Tetragonal CaV2C2 from first principles

The formula and the starting structure were drawn at random, so another structure may well be more stable.

Method
Structure relaxed by PBE in the program VASP. Also run on that structure: r2SCAN (GPAW). Relaxed separately: the machine-learned potential PET-OMat-S.

Computing times, on virtual CPUs of a shared server
Method | k-points | One run
PBE (VASP) | 9×9×6 | not given
r2SCAN (GPAW) | 9×9×6 | 2 min on 2 CPUs
PET-OMat-S | n/a | under 1 s on 1 CPU
One run is the wall time to compute the 5-atom cell from scratch, at fixed geometry with those k-points, plus any analysis of its bands, orbitals and charges, which differs between methods.

The density of states is a broadened average over interpolated bands, and can be 20% or more from the value at the Fermi level itself. The formation energy's elemental references include diamond-cubic C.

Structure
data_CaV2C2
_symmetry_space_group_name_H-M 'P4mm'
_symmetry_Int_Tables_number 99
_cell_length_a 3.803
_cell_length_b 3.803
_cell_length_c 5.494
_cell_angle_alpha 90
_cell_angle_beta 90
_cell_angle_gamma 90
loop_
_atom_site_label
_atom_site_fract_x
_atom_site_fract_y
_atom_site_fract_z
C1 0 0 0.1787
C2 0.5 0.5 0.9439
Ca1 0.5 0.5 0.5016
V1 0 0.5 0.0458

Stability
At 0 K, PET-OMat-S finds it unstable against strain.

Properties
Method | Formation energy (eV/atom) | Volume per atom (Å³) | Density of states at E_F (states/eV per atom)
PBE | −0.172 | 15.89 | 0.64
PET-OMat-S | −0.166 | 16.05 | n/a
r2SCAN | n/a | n/a | 0.53

It has no band gap in PBE, and the states at the Fermi level are mainly V d.